Relaxed structures: R-3c GaF3(10-14) on R-3c AlF3(10-14)

1 cell of GaF3(10-14) on 1 of AlF3(10-14), with [1-210] along [1-210]; the film is strained by −0.7% and −2.5% in the plane and +0.8% along its normal. The learned potential PET-MAD placed the film on the substrate, for up to three pairs of terminations. DFT then relaxed up to 6 Å on each side of the interface, with the rest of the substrate held and the rest of the film rigid, and the same atoms of each slab alone.

The interface (16 Al, 90 F and 14 Ga atoms), relaxed in r2SCAN+rVV10:
120
Lattice="4.7951 0 0 0 6.9255 0 0 0 51.84" pbc="T T F"
F 1.64 1.26 6.711
F 3.118 4.708 6.69
Al 2.352 1.037 8.18
Al 2.439 4.495 8.175
F 2.897 2.757 8.279
F 1.907 6.22 8.277
F 3.873 0.62 9.038
F 0.923 4.078 9.038
F 1.403 1.332 9.648
F 3.395 4.795 9.638
Al 4.773 0.869 10.605
F 4.292 2.608 10.626
Al 0.021 4.331 10.604
F 0.5 6.071 10.626
F 3.322 0.449 11.57
F 1.47 3.911 11.572
F 0.932 1.129 12.122
F 3.861 4.591 12.12
Al 2.398 0.713 13.099
F 2.882 2.445 13.099
Al 2.398 4.176 13.099
F 1.913 5.907 13.099
F 3.839 0.306 14.095
F 0.957 3.769 14.095
F 1.441 0.977 14.599
F 3.354 4.44 14.599
Al 0 0.571 15.594
F 4.311 2.302 15.594
Al 0 4.033 15.594
F 0.484 5.765 15.594
F 3.354 0.164 16.589
F 1.441 3.627 16.589
F 0.957 0.835 17.093
F 3.839 4.298 17.093
Al 2.398 0.428 18.088
F 2.882 2.159 18.088
Al 2.398 3.891 18.088
F 1.913 5.622 18.088
F 3.839 0.021 19.083
F 0.957 3.484 19.083
F 1.441 0.692 19.587
F 3.354 4.155 19.587
Al 0 0.285 20.582
F 4.311 2.017 20.582
Al 0 3.748 20.582
F 0.484 5.479 20.582
F 1.445 3.34 21.574
F 3.35 6.801 21.573
F 0.953 0.543 22.088
F 3.843 4.008 22.089
Al 2.399 0.135 23.081
F 2.889 1.867 23.086
Al 2.397 3.599 23.081
F 1.903 5.33 23.084
F 0.941 3.182 24.054
F 3.857 6.648 24.055
F 1.446 0.407 24.591
F 3.349 3.87 24.591
F 4.273 1.714 25.576
Al 0.003 3.444 25.57
F 0.523 5.177 25.577
Al 4.793 6.907 25.571
F 1.46 2.955 26.514
F 3.335 6.417 26.516
F 0.895 0.299 27.109
F 3.901 3.763 27.108
F 3.085 1.509 28.132
Ga 2.397 3.24 28.121
F 1.713 4.971 28.131
Ga 2.399 6.704 28.123
F 0.878 2.657 29.082
F 3.918 6.118 29.085
F 1.51 0.111 29.76
F 3.285 3.572 29.757
F 4.088 1.253 30.731
Ga 0.001 2.983 30.723
F 0.707 4.715 30.732
Ga 0 6.446 30.725
F 1.52 2.395 31.673
F 3.275 5.849 31.672
F 3.915 3.312 32.363
F 0.881 6.774 32.364
F 3.096 0.988 33.319
Ga 2.396 2.718 33.318
F 1.694 4.45 33.322
Ga 2.401 6.179 33.316
F 0.863 2.132 34.261
F 3.939 5.612 34.262
F 3.273 3.037 34.969
F 1.529 6.49 34.974
F 4.091 0.728 35.931
Ga 0.004 2.458 35.924
F 0.699 4.191 35.927
Ga 4.793 5.922 35.927
F 1.542 1.89 36.87
F 3.26 5.336 36.869
F 3.927 2.768 37.582
F 0.875 6.241 37.578
F 3.096 0.47 38.536
Ga 2.396 2.2 38.535
F 1.694 3.932 38.539
Ga 2.401 5.661 38.532
F 0.863 1.614 39.478
F 3.939 5.094 39.479
F 3.252 2.532 40.196
F 1.55 5.991 40.197
F 4.09 0.199 41.116
Ga 4.766 1.945 41.132
F 0.71 3.66 41.112
Ga 0.036 5.409 41.136
F 1.474 1.291 42.038
F 3.332 4.756 42.047
F 3.903 2.24 42.829
F 0.901 5.702 42.831
F 1.661 3.392 43.607
F 3.147 6.857 43.609
Ga 2.332 1.637 43.674
Ga 2.471 5.104 43.682
F 1.416 1.196 45.078
F 3.354 4.673 45.109

The strained slab of R-3c GaF3(10-14) alone (42 F and 14 Ga atoms), relaxed in r2SCAN+rVV10:
56
Lattice="4.7951 0 0 0 6.9255 0 0 0 32" pbc="T T F"
F 1.405 0.269 6.88
F 3.365 3.709 6.851
F 3.142 1.527 8.335
Ga 2.47 3.281 8.269
F 1.666 4.992 8.331
Ga 2.327 6.749 8.276
F 0.891 2.681 9.105
F 3.91 6.145 9.107
F 1.479 0.165 9.909
F 3.324 3.628 9.899
F 4.091 1.256 10.828
Ga 0.031 2.973 10.803
F 0.708 4.719 10.827
Ga 4.767 6.436 10.805
F 1.544 2.387 11.741
F 3.253 5.846 11.74
F 3.928 3.296 12.456
F 0.867 6.758 12.459
F 3.096 0.98 13.402
Ga 2.396 2.71 13.402
F 1.694 4.441 13.405
Ga 2.402 6.171 13.399
F 0.863 2.124 14.344
F 3.94 5.604 14.345
F 3.273 3.029 15.052
F 1.529 6.481 15.057
F 4.091 0.72 16.014
Ga 0.004 2.449 16.007
F 0.699 4.183 16.011
Ga 4.794 5.914 16.01
F 1.542 1.882 16.953
F 3.26 5.328 16.952
F 3.927 2.76 17.665
F 0.875 6.232 17.661
F 3.096 0.461 18.619
Ga 2.396 2.192 18.619
F 1.694 3.923 18.622
Ga 2.402 5.653 18.616
F 0.863 1.606 19.561
F 3.94 5.086 19.562
F 3.252 2.524 20.279
F 1.55 5.983 20.28
F 4.09 0.19 21.199
Ga 4.766 1.937 21.215
F 0.711 3.652 21.195
Ga 0.037 5.401 21.219
F 1.474 1.283 22.121
F 3.333 4.748 22.131
F 3.903 2.232 22.912
F 0.902 5.694 22.915
F 1.662 3.384 23.69
F 3.147 6.849 23.692
Ga 2.332 1.629 23.757
Ga 2.471 5.096 23.765
F 1.416 1.188 25.161
F 3.354 4.665 25.192

The interface (16 Al, 90 F and 14 Ga atoms), relaxed in r2SCAN+rVV10:
120
Lattice="4.7951 0 0 0 6.9255 0 0 0 51.84" pbc="T T F"
F 2.829 4.644 6.529
F 1.798 1.222 6.592
Al 2.382 1.036 8.115
Al 2.395 4.487 8.101
F 2.905 2.762 8.233
F 1.914 6.228 8.236
F 3.902 0.614 8.965
F 0.896 4.067 8.967
F 3.389 4.794 9.547
F 1.41 1.339 9.573
Al 4.785 0.865 10.534
Al 0.007 4.33 10.529
F 4.296 2.599 10.564
F 0.505 6.067 10.553
F 3.327 0.437 11.497
F 1.463 3.915 11.505
F 0.936 1.125 12.048
F 3.845 4.593 12.039
Al 2.398 0.713 13.026
F 2.882 2.445 13.026
Al 2.398 4.176 13.026
F 1.913 5.907 13.026
F 3.839 0.306 14.021
F 0.957 3.769 14.021
F 1.441 0.977 14.525
F 3.354 4.44 14.525
Al 0 0.571 15.52
F 4.311 2.302 15.52
Al 0 4.033 15.52
F 0.484 5.765 15.52
F 3.354 0.164 16.515
F 1.441 3.627 16.515
F 0.957 0.835 17.019
F 3.839 4.298 17.019
Al 2.398 0.428 18.015
F 2.882 2.159 18.015
Al 2.398 3.891 18.015
F 1.913 5.622 18.015
F 3.839 0.021 19.01
F 0.957 3.484 19.01
F 1.441 0.692 19.514
F 3.354 4.155 19.514
Al 0 0.285 20.509
F 4.311 2.017 20.509
Al 0 3.748 20.509
F 0.484 5.479 20.509
F 1.35 3.361 21.644
F 3.447 6.82 21.644
F 1.027 0.587 21.938
F 3.766 4.052 21.937
Al 2.371 0.208 23.062
F 2.896 1.932 23.052
Al 2.425 3.672 23.062
F 1.898 5.395 23.053
F 1.19 0.564 24.345
F 3.607 4.035 24.343
F 1.205 3.31 24.351
F 3.589 6.77 24.352
Al 0.016 0.211 25.634
F 4.261 1.936 25.638
Al 4.777 3.675 25.633
F 0.534 5.399 25.631
F 1.345 0.667 26.752
F 3.45 4.133 26.752
F 1.024 3.309 27.063
F 3.765 6.772 27.062
Ga 2.383 0.322 28.259
F 3.092 2.048 28.282
Ga 2.41 3.784 28.258
F 1.704 5.511 28.276
F 0.884 0.894 29.264
F 3.912 4.35 29.26
F 1.481 3.42 29.859
F 3.312 6.891 29.861
Ga 4.794 0.542 30.882
F 4.089 2.272 30.895
Ga 0.002 4.006 30.881
F 0.71 5.738 30.898
F 1.517 1.126 31.838
F 3.279 4.598 31.839
F 3.905 0.206 32.514
F 0.89 3.667 32.514
Ga 2.395 0.804 33.482
F 3.095 2.535 33.482
Ga 2.401 4.269 33.479
F 1.693 5.998 33.486
F 0.862 1.39 34.424
F 3.939 4.836 34.425
F 3.272 0.486 35.132
F 1.529 3.958 35.137
Ga 0.003 1.065 36.087
F 4.091 2.795 36.094
Ga 4.793 4.526 36.09
F 0.698 6.257 36.091
F 1.541 1.632 37.033
F 3.26 5.112 37.032
F 3.926 0.755 37.746
F 0.875 4.207 37.741
Ga 2.395 1.323 38.699
F 3.095 3.053 38.699
Ga 2.401 4.787 38.696
F 1.693 6.517 38.703
F 0.862 1.908 39.641
F 3.939 5.354 39.642
F 3.252 0.99 40.359
F 1.55 4.457 40.36
Ga 4.766 1.578 41.295
F 4.089 3.324 41.279
Ga 0.036 5.039 41.299
F 0.71 6.788 41.275
F 1.473 2.231 42.201
F 3.332 5.692 42.211
F 3.902 1.282 42.992
F 0.901 4.746 42.995
F 1.661 0.13 43.77
Ga 2.331 1.886 43.837
F 3.147 3.591 43.772
Ga 2.47 5.344 43.845
F 1.415 2.326 45.242
F 3.353 5.775 45.272

The interface (16 Al, 90 F and 14 Ga atoms), relaxed in r2SCAN+rVV10:
120
Lattice="4.7951 0 0 0 6.9255 0 0 0 53.76" pbc="T T F"
F 2.07 1.108 7.45
F 3.202 4.782 7.687
Al 2.38 1 9.06
Al 2.411 4.502 9.117
F 2.834 2.754 9.18
F 1.82 6.205 9.201
F 3.875 0.606 9.955
F 0.88 4.073 9.954
F 1.381 1.327 10.507
F 3.361 4.785 10.587
Al 4.777 0.862 11.52
F 4.283 2.594 11.539
Al 0.012 4.321 11.53
F 0.49 6.06 11.552
F 3.314 0.455 12.488
F 1.481 3.909 12.489
F 0.957 1.135 13.018
F 3.853 4.587 13.044
Al 2.398 0.713 14.023
F 2.882 2.445 14.023
Al 2.398 4.176 14.023
F 1.913 5.907 14.023
F 3.839 0.306 15.019
F 0.957 3.769 15.019
F 1.441 0.977 15.523
F 3.354 4.44 15.523
Al 0 0.571 16.518
F 4.311 2.302 16.518
Al 0 4.033 16.518
F 0.484 5.765 16.518
F 3.354 0.164 17.513
F 1.441 3.627 17.513
F 0.957 0.835 18.017
F 3.839 4.298 18.017
Al 2.398 0.428 19.012
F 2.882 2.159 19.012
Al 2.398 3.891 19.012
F 1.913 5.622 19.012
F 3.839 0.021 20.007
F 0.957 3.484 20.007
F 1.441 0.692 20.511
F 3.354 4.155 20.511
Al 0 0.285 21.507
F 4.311 2.017 21.507
Al 0 3.748 21.507
F 0.484 5.479 21.507
F 1.355 3.358 22.634
F 3.438 6.823 22.632
F 1.04 0.586 22.926
F 3.76 4.051 22.928
F 2.9 1.929 24.047
Al 2.374 0.206 24.06
Al 2.424 3.669 24.06
F 1.897 5.392 24.053
F 1.198 0.561 25.349
F 1.202 3.315 25.35
F 3.605 4.03 25.342
F 3.59 6.769 25.353
Al 0.018 0.211 26.634
F 4.264 1.937 26.639
Al 4.776 3.675 26.634
F 0.534 5.399 26.629
F 1.349 0.67 27.747
F 3.445 4.127 27.751
F 1.027 3.303 28.058
F 3.764 6.767 28.056
Ga 2.384 0.32 29.258
F 3.089 2.046 29.27
Ga 2.407 3.781 29.261
F 1.703 5.508 29.272
F 0.888 0.892 30.265
F 3.901 4.356 30.268
F 1.486 3.416 30.867
F 3.312 6.882 30.861
Ga 4.793 0.543 31.882
F 4.087 2.275 31.89
Ga 0.002 4.006 31.881
F 0.708 5.738 31.89
F 1.518 1.129 32.84
F 3.275 4.593 32.835
F 3.905 0.203 33.515
F 0.892 3.664 33.512
Ga 2.396 0.8 34.479
F 3.096 2.53 34.48
Ga 2.401 4.264 34.476
F 1.693 5.994 34.483
F 0.862 1.385 35.421
F 3.939 4.831 35.422
F 3.272 0.481 36.13
F 1.529 3.954 36.135
Ga 0.003 1.06 37.085
F 4.091 2.79 37.092
Ga 4.793 4.521 37.088
F 0.698 6.252 37.088
F 1.541 1.627 38.031
F 3.26 5.107 38.03
F 3.926 0.75 38.743
F 0.875 4.203 38.738
Ga 2.396 1.318 39.696
F 3.096 3.048 39.697
Ga 2.401 4.782 39.693
F 1.693 6.512 39.7
F 0.862 1.903 40.638
F 3.939 5.349 40.639
F 3.252 0.986 41.356
F 1.55 4.452 41.358
Ga 4.766 1.573 42.293
F 4.09 3.319 42.277
Ga 0.036 5.035 42.297
F 0.71 6.783 42.273
F 1.473 2.227 43.198
F 3.332 5.687 43.208
F 3.902 1.278 43.989
F 0.901 4.741 43.992
F 1.661 0.126 44.768
Ga 2.331 1.881 44.835
F 3.147 3.586 44.77
Ga 2.47 5.34 44.843
F 1.415 2.321 46.239
F 3.353 5.77 46.27
